Relaxed structures: amorphous In74Sn21Ge5 oxide

A learned potential made each cell by melting and quenching, and DFT then relaxed it at 0 K.

A cell of the glass, with its volume free (Ge2In28O62Sn8), relaxed in r2SCAN+rVV10:
100
Lattice="10.9053 0 0 0 10.9053 0 0 0 10.9053" pbc="T T T"
O 5.351 8.672 0.049
O 0.917 0.852 0.418
In 5.636 0.057 0.479
O 3.653 0.503 0.792
O 6.2 2.353 0.795
O 9.731 3.064 0.825
O 7.619 0.05 0.909
In 3.689 4.203 1.045
Sn 1.115 6.489 1.136
In 1.051 9.801 1.259
In 8.904 5.023 1.379
O 7.463 6.501 1.49
In 4.087 7.87 1.454
O 1.805 3.31 1.655
O 9.949 10.412 1.749
O 0.138 8.004 1.971
In 10.546 1.434 2.241
O 2.844 6.227 2.195
O 2.853 9.317 2.257
O 0.063 5.25 2.358
In 6.269 3.005 2.725
O 4.915 4.679 2.66
O 5.603 10.416 2.662
Sn 3.582 0.296 2.818
O 8.175 8.631 3.029
Sn 7.702 10.578 2.952
O 1.525 0.488 3.118
O 8.482 1.519 3.089
Ge 1.009 3.962 3.112
O 7.865 4.37 3.15
O 4.212 2.148 3.172
O 5.134 7.413 3.303
In 7.215 6.636 3.544
O 10.748 2.864 3.83
Sn 10.027 8.262 3.766
Sn 3.812 5.814 3.957
O 9.301 6.411 4.106
O 2.124 4.584 4.305
O 10.195 10.314 4.362
O 6.516 2.512 4.723
In 8.572 2.919 4.742
O 0.945 8.1 4.654
O 3.722 10.548 4.745
In 1.405 10.184 4.807
In 5.351 9.082 4.902
O 7.255 10.323 4.956
In 4.563 2.575 5.207
O 3.654 7.176 5.495
O 4.293 4.637 5.599
O 6.467 7.266 5.615
O 9.292 8.318 5.93
Sn 9.099 10.392 6.044
O 2.616 2.092 6.074
In 9.887 6.058 6.063
O 8.806 4.278 6.282
O 8.673 1.471 6.47
In 1.861 7.471 6.494
In 2.256 4.055 6.559
O 0.909 5.553 6.644
O 2.172 9.613 6.663
In 3.537 0.305 6.922
O 5.173 9.818 6.942
In 4.967 6.25 6.975
O 10.837 0.033 7.123
O 5.01 1.85 7.222
In 7.618 8.015 7.279
In 6.784 0.753 7.694
O 6.199 4.756 7.694
O 8.039 9.993 7.719
O 8.831 6.353 7.909
O 0.432 7.823 7.953
In 10.213 1.754 8.066
Sn 8.088 4.43 8.242
O 3.462 4.928 8.225
O 3.361 7.492 8.345
O 6.036 7.418 8.494
In 1.012 9.741 8.467
O 9.886 3.673 8.743
O 7.14 2.593 8.829
In 5.085 3.378 8.754
In 4.763 9.104 8.919
O 1.274 2.402 9.011
O 2.838 10.752 8.98
O 5.671 0.064 9.346
In 10.052 7.275 9.421
Ge 3.149 6.215 9.629
O 9.189 0.88 9.656
O 8.307 8.209 9.994
O 7.758 4.927 10.22
Sn 2.508 1.369 10.285
O 3.834 2.877 10.303
O 0.11 9.181 10.262
In 0.33 3.773 10.356
In 6.7 6.831 10.5
O 2.026 5.082 10.58
O 4.606 5.843 10.655
In 9.095 9.995 10.719
In 8.016 2.203 10.753
O 10.458 5.838 10.833
O 2.404 7.56 10.816

A cell of the glass, with its volume free (Ge2In28O62Sn8), relaxed in r2SCAN+rVV10:
100
Lattice="11.0221 0 0 0 11.0221 0 0 0 11.0221" pbc="T T T"
O 4.68 0.464 0.017
In 10.843 4.57 0.092
Sn 8.544 9.238 0.056
In 8.785 1.625 0.324
O 1.845 3.903 0.298
O 3.666 6.264 0.523
In 7.209 4.422 0.599
O 10.562 9.234 0.72
O 1.792 0.539 0.762
In 5.527 7.328 1.007
Sn 3.608 4.376 1.351
O 8.121 10.817 1.356
O 7.686 8.072 1.475
Sn 3.575 0.316 1.669
O 10.289 1.289 1.782
In 1.036 2.311 1.758
O 8.144 2.996 1.803
O 4.772 9.073 1.912
O 5.474 4.322 2.135
O 3.227 2.365 2.204
O 10.914 4.325 2.184
In 6.543 10.05 2.428
In 0.55 8.966 2.596
O 7.875 5.515 2.68
O 1.959 7.491 2.656
O 5.212 0.575 2.78
O 2.607 10.17 3.08
O 2.78 4.858 3.168
O 5.672 6.986 3.246
Sn 8.322 7.373 3.223
In 9.268 0.402 3.308
In 9.107 3.867 3.386
In 0.905 5.815 3.392
O 10.313 7.328 3.394
In 3.722 8.155 3.57
Sn 6.089 5.11 3.845
O 8.026 9.302 3.768
O 1.181 2.222 3.94
O 10.854 10.309 3.972
O 7.438 0.694 4.24
In 3.169 3.117 4.294
In 1.583 0.221 4.644
O 9.562 2.163 4.748
In 5.33 0.47 4.822
O 7.373 3.915 4.83
O 10.322 4.873 4.854
O 3.407 1.213 5.235
O 8.176 6.984 5.233
O 4.684 4.592 5.27
O 1.114 6.615 5.441
O 5.552 9.555 5.446
O 3.864 7.341 5.504
In 0.233 3.087 5.701
Sn 7.842 1.952 5.789
Sn 10.166 6.757 5.794
In 7.794 9.127 5.831
O 2.048 9.579 5.867
O 5.844 1.963 6.064
O 2.224 3.718 6.133
In 2.827 5.732 6.27
O 9.914 8.689 6.375
O 0.819 1.081 6.661
O 8.316 0.159 6.839
In 3.932 9.005 6.754
In 5.91 3.948 6.928
In 0.46 9.806 7.148
In 3.168 1.48 7.299
O 7.731 2.945 7.507
O 10.448 3.363 7.639
O 6.944 5.549 7.844
O 10.053 6.146 7.774
O 7.224 8.978 7.824
O 3.437 10.589 8.061
O 4.49 2.955 8.161
O 2.769 5.684 8.374
Ge 7.548 10.658 8.357
In 8.728 4.457 8.45
Sn 0.15 1.812 8.615
O 4.499 7.979 8.607
O 5.985 0.318 8.662
O 0.831 8.337 8.708
O 2.056 2.146 8.942
O 0.068 10.889 8.934
In 6.581 7.254 8.974
Ge 10.557 7.192 9.143
In 2.969 3.924 9.387
O 9.028 7.878 9.669
In 4.629 9.876 9.705
O 8.559 10.859 9.79
In 5.517 2.004 9.854
In 2.694 7.168 9.857
O 7.352 2.749 10.27
O 0.586 6.353 10.302
O 10.474 2.523 10.356
O 8.995 5.042 10.408
O 6.443 8.891 10.462
In 1.069 10.066 10.525
O 6.377 6.054 10.699
O 2.853 9.066 10.685
O 4.502 3.596 10.754

A cell of the glass, with its volume free (Ge2In28O62Sn8), relaxed in r2SCAN+rVV10:
100
Lattice="10.9442 0 0 0 10.9442 0 0 0 10.9442" pbc="T T T"
O 9.979 3.289 0.035
O 0.963 9.634 0.034
O 6.047 7.237 0.147
O 7.014 10.166 0.109
O 4.561 1.791 0.245
In 4.201 8.222 0.348
Sn 0.973 3.555 0.462
In 0.76 7.556 0.59
O 2.841 4.348 0.728
In 8.294 0.623 1.093
Sn 9.271 4.943 1.067
In 7.786 8.293 1.069
O 3.806 10.117 1.112
O 1.736 1.879 1.163
In 4.626 5.479 1.646
In 1.882 10.811 1.613
In 3.67 2.638 1.935
O 9.095 6.842 1.855
O 0.244 4.619 2.027
O 3.676 7.229 2.095
O 9.087 9.775 2.131
O 9.161 1.91 2.399
O 1.012 8.013 2.557
O 8.334 4.442 2.754
O 6.496 8.678 2.771
In 5.034 10.349 2.893
O 6.817 0.581 3.019
O 5.544 3.126 2.984
O 3.529 0.842 3.059
O 3.457 4.475 3.247
O 5.941 5.719 3.241
O 0.769 10.908 3.255
In 7.556 2.649 3.594
In 10.678 9.21 3.678
In 10.589 1.618 3.811
In 8.8 6.19 3.843
In 1.275 4.61 3.855
In 2.608 7.697 3.892
In 7.871 9.933 3.911
O 1.433 2.585 4.022
Ge 5.102 4.39 4.293
O 4.211 8.941 4.263
In 5.755 7.466 4.457
O 9.119 8.212 4.566
In 3.078 1.594 4.893
O 10.348 5.243 4.88
O 9.58 10.816 4.937
O 1.943 6.133 5.112
O 9.178 2.437 5.227
O 1.317 8.95 5.196
O 6.618 3.652 5.351
O 4.085 3.317 5.508
O 4.769 5.827 5.474
O 7.497 6.46 5.453
O 6.657 9.247 5.598
O 5.011 0.758 5.73
O 1.94 0.704 6.394
O 1.365 3.891 6.498
Ge 1.941 9.893 6.491
Sn 9.225 0.934 6.599
In 3.27 5.04 6.633
In 8.308 8.155 6.624
In 7.732 4.807 6.741
Sn 0.225 5.557 6.68
O 3.569 9.224 6.876
In 5.507 2.489 6.965
Sn 5.372 10.202 7.003
O 10.102 7.136 7.321
O 9.144 10.014 7.596
O 7.763 1.707 7.681
O 9.546 4.482 7.835
O 1.861 6.181 7.833
O 10.634 1.454 8.034
In 1.714 2.436 7.972
O 1.16 9.379 8.024
O 7.504 6.579 8.075
O 3.691 3.421 8.159
O 6.616 9.187 8.172
O 6.439 4.011 8.315
O 5.181 0.854 8.42
In 2.871 7.889 8.497
O 4.432 6.289 8.558
In 9.053 2.752 9.176
In 9.386 6.42 9.177
Sn 8.031 9.946 9.338
Sn 0.341 10.692 9.34
O 1.999 0.86 9.383
O 1.291 3.842 9.471
Sn 6.239 5.95 9.498
O 4.096 9.235 9.478
In 3.076 4.99 9.657
In 3.918 0.241 10.029
In 5.858 2.782 10
O 9.516 0.221 10.144
O 8.896 8.292 10.101
O 8.022 5.231 10.401
O 2.532 7.06 10.461
O 7.643 2.101 10.603
O 5.191 4.677 10.711
O 10.707 5.973 10.722

A cell of the glass, with its volume free (Ge2In28O62Sn8), relaxed in r2SCAN+rVV10:
100
Lattice="10.9364 0 0 0 10.9364 0 0 0 10.9364" pbc="T T T"
In 5.963 4.223 0.045
O 5.421 9.477 0.145
O 7.658 5.422 0.443
O 2.456 8.838 0.603
In 3.099 2.22 0.662
O 7.677 0.157 0.846
O 10.406 6.512 0.781
O 4.567 6.847 0.816
Ge 2.85 7.096 0.905
O 10.747 0.821 1.014
O 9.842 9.188 0.979
In 9.488 4.521 1.252
O 7.413 7.971 1.299
Sn 3.976 10.168 1.302
In 0.812 10.006 1.372
O 5 1.116 1.59
O 8.581 2.749 1.887
O 2.438 0.419 1.96
O 5.743 4.672 2.146
In 6.901 1.631 2.245
Sn 6.966 6.292 2.262
O 2.003 6.56 2.328
In 8.219 9.602 2.324
O 0.176 3.802 2.587
O 3.162 3.088 2.741
In 10.283 1.88 2.769
In 10.518 7.085 2.816
O 3.954 8.999 2.947
O 8.77 5.759 2.976
O 0.836 8.927 3.158
O 9.363 0.074 3.525
O 6.808 10.735 3.52
In 1.745 4.662 3.6
Sn 4.828 3.899 3.793
In 2.828 1.253 3.876
O 6.552 7.501 3.919
O 9.238 8.399 3.943
O 6.252 2.505 4.023
In 2.394 7.831 4.14
O 0.805 1.092 4.334
O 3.597 5.454 4.291
In 5.419 9.315 4.418
O 0.71 6.363 4.528
In 10.783 9.907 4.768
O 4.207 0.08 4.909
O 9.012 2.35 4.865
O 6.141 4.978 4.898
Sn 8.021 0.447 5.119
Sn 8.1 7.408 5.31
O 3.746 2.653 5.387
In 7.747 3.866 5.455
O 3.999 8.044 5.541
O 1.405 3.88 5.659
O 8.954 5.626 5.785
O 1.363 8.965 5.905
O 7.099 9.638 5.853
In 10.799 2.047 6.028
In 4.882 6.204 5.985
O 9.714 0.12 6.278
In 0.028 5.458 6.411
Sn 4.859 1.158 6.468
O 6.836 1.48 6.473
O 6.68 7.029 6.734
O 9.293 8.299 6.683
Ge 2.712 3.339 6.906
O 3.84 4.819 7.125
O 1.493 1.821 7.34
In 3.095 8.825 7.298
O 10.267 3.617 7.401
O 7.34 3.967 7.533
O 4.315 10.531 7.653
O 0.855 6.739 7.849
In 0.074 8.707 7.787
O 3.947 2.271 7.893
In 7.875 9.378 7.858
In 7.518 5.887 8.302
In 7.79 2.206 8.445
O 1.887 4.174 8.464
O 3.939 7.291 8.456
O 1.706 9.698 8.607
In 2.673 0.61 8.756
O 7.341 0.155 8.885
Sn 0.328 2.835 9.045
O 9.685 1.585 9.082
Sn 3.571 5.26 9.101
O 9.336 6.397 9.088
O 7.202 7.955 9.247
O 9.609 9.368 9.241
O 5.627 5.573 9.385
In 0.3 5.923 9.755
In 5.334 7.729 10.006
O 1.611 1.806 10.145
O 6.677 2.45 10.233
In 5.969 0.465 10.412
O 10.635 4.076 10.445
O 2.261 6.197 10.424
In 9.36 0.12 10.527
O 3.828 0.489 10.47
O 3.914 3.89 10.628
In 8.847 7.711 10.671

A cell of the glass, with its volume free (Ge2In28O62Sn8), relaxed in r2SCAN+rVV10:
100
Lattice="11.0659 0 0 0 11.0659 0 0 0 11.0659" pbc="T T T"
O 2.791 0.07 0.021
Sn 4.769 0.006 0.225
O 10.15 5.094 0.158
O 2.367 3.71 0.331
Ge 9.904 1.203 0.393
O 10.194 10.551 0.541
O 0.302 2.077 0.635
Ge 10.499 6.737 0.789
O 5.776 4.878 0.873
O 3.534 6.776 0.919
In 8.269 9.48 1.026
In 4.12 3.811 1.258
In 0.567 4.03 1.311
O 4.318 1.7 1.388
O 8.794 1.951 1.511
In 7.747 3.828 1.467
In 5.541 6.972 1.522
O 6.376 10.848 1.515
O 1.182 8.917 1.715
O 0.826 6.155 1.752
O 9.535 7.772 1.843
O 6.963 8.312 2.272
Sn 2.286 7.433 2.528
O 1.548 0.674 2.725
O 8.87 5.096 2.673
O 8.931 10.403 2.829
O 6.759 2.823 3.003
O 4.105 8.371 2.997
Sn 3.319 1.413 3.138
In 7.899 1.075 3.239
In 5.691 9.76 3.167
O 0.505 3.533 3.323
O 3.98 3.512 3.348
In 10.792 9.461 3.275
In 8.18 7.011 3.415
O 6.127 6.111 3.514
O 3.107 6.014 3.715
O 4.616 0.237 4.021
O 1.048 7.916 4.224
In 5.786 4.114 4.316
In 9.703 4.159 4.348
In 0.43 1.385 4.393
O 9.452 2.079 4.529
In 2.167 4.351 4.507
O 9.261 8.471 4.704
O 2.406 2.182 4.781
In 4.639 7.242 4.801
O 0.408 10.454 5.002
O 5.996 8.96 5.09
O 7.257 0.353 5.182
O 8.857 5.987 5.239
O 0.286 5.06 5.444
O 7.429 3.917 5.603
In 10.652 7.062 5.62
In 1.886 9.158 5.932
O 5.415 5.609 6.072
In 8.007 9.528 6.108
In 5.23 10.837 6.068
In 8.128 2.015 6.298
O 3.275 7.538 6.342
O 4.879 1.856 6.534
O 3.2 10.598 6.547
O 0.694 1.884 6.635
O 2.676 4.23 6.613
Sn 7.392 5.789 6.599
In 2.755 1.57 6.754
O 0.359 8.24 7.112
O 7.619 7.715 7.227
O 9.093 0.227 7.348
In 0.689 4.111 7.342
O 9.615 3.125 7.415
In 3.792 5.757 7.541
O 6.487 10.15 7.678
O 7.127 2.203 8.093
Sn 10.569 1.379 8.203
O 10.62 5.73 8.167
O 7.75 5.274 8.427
Sn 5.2 2.366 8.465
O 3.251 2.024 8.726
Sn 0.696 7.249 8.814
O 5.13 6.852 8.88
In 7.604 0.373 9.036
O 4.951 4.261 8.992
O 2.347 6.132 9.029
In 6.586 8.429 9.082
O 0.396 3.115 9.174
O 0.748 0.336 9.324
In 9.436 4.205 9.296
O 1.923 8.744 9.464
O 5.73 1.066 9.942
O 9.232 1.541 9.853
Sn 6.39 5.313 9.916
In 3.553 7.672 10.088
O 7.911 9.686 10.091
In 1.925 1.914 10.299
O 7.733 3.894 10.511
O 10.713 7.769 10.456
O 4.976 9.174 10.576
O 6.912 7.013 10.839
In 1.046 9.942 10.913

A cell of the glass, with its volume free (Ge2In28O62Sn8), relaxed in r2SCAN+rVV10:
100
Lattice="10.8412 0 0 0 10.8412 0 0 0 10.8412" pbc="T T T"
In 5.953 4.428 0.026
O 0.386 6.159 0.107
O 1.759 2.746 0.252
O 10.065 3.547 0.32
In 0.224 9.735 0.636
Sn 3.46 1.743 0.669
Sn 2.403 7.097 0.669
In 7.816 10.163 0.752
O 9.799 0.815 0.889
O 4.877 5.787 1.213
In 9.471 6.651 1.187
O 9.346 8.78 1.212
O 6.898 1.105 1.287
In 8.313 2.639 1.344
Sn 0.811 4.27 1.293
O 4.243 0.07 1.414
O 2.465 5.263 1.527
O 3.762 8.302 1.634
O 1.538 0.107 1.721
In 5.821 7.631 1.818
O 7.01 4.157 1.871
O 1.15 8.129 2.064
O 3.915 2.849 2.371
O 7.892 6.949 2.54
O 6.713 9.437 2.629
O 10.649 5.586 2.679
Sn 2.869 9.816 2.722
In 10.712 1.092 2.844
In 5.719 0.55 2.908
Sn 3.965 4.944 2.887
O 0.955 3.06 2.958
O 9.133 2.494 3.312
In 7.162 5.277 3.612
In 8.562 8.668 3.599
O 2.823 6.444 3.738
O 5.351 6.398 3.688
O 9.245 10.593 3.659
Sn 0.972 7.093 3.836
O 3.829 0.28 3.983
In 2.602 2.185 4.347
In 10.354 3.973 4.324
O 1.175 0.643 4.391
O 2.339 8.783 4.453
O 3.315 4.146 4.665
O 6.329 0.885 4.84
O 6.353 3.827 4.831
O 10.414 8.227 4.789
O 8.769 5.185 4.976
In 8.356 0.932 5.082
O 0.466 5.765 5.308
In 4.012 7.286 5.258
O 7.808 7.68 5.383
O 5.259 9.046 5.574
O 0.846 3.078 5.84
In 1.051 9.9 5.763
In 4.643 0.203 6.047
O 9.221 2.581 5.993
O 3.754 2.074 6.235
In 4.809 3.951 6.199
Ge 6.85 8.801 6.302
In 7.713 3.967 6.416
In 9.558 6.666 6.37
O 5.168 6.093 6.59
O 7.918 10.198 6.551
O 10.409 0.367 6.71
In 1.728 4.816 6.72
O 2.611 6.768 6.9
O 2.714 10.573 6.966
Ge 10.713 2.111 7.072
O 6.272 3.032 7.523
O 0.824 8.781 7.622
O 8.247 5.475 7.722
O 3.425 4.26 7.858
O 6.471 8.322 7.926
O 0.048 5.306 7.998
O 5.21 0.472 8.185
In 9.393 9.985 8.181
In 3.377 2.112 8.343
O 1.251 2.208 8.255
Sn 4.068 6.381 8.311
O 9.342 7.864 8.334
O 9.602 2.427 8.522
Sn 2.217 9.802 8.75
O 3.861 8.538 8.847
In 0.688 7.051 8.906
In 6.689 1.735 9.054
In 7.461 6.975 9.111
In 9.276 4.4 9.292
In 5.562 9.607 9.328
O 5.669 5.892 9.395
O 0.153 10.586 9.494
O 7.73 10.714 9.484
O 2.629 6.239 9.702
O 2.896 0.578 9.805
In 0.163 1.771 10.079
O 4.726 2.645 10.181
O 7.573 3.21 10.175
O 1.547 8.581 10.318
O 8.336 5.825 10.553
O 6.588 8.488 10.78
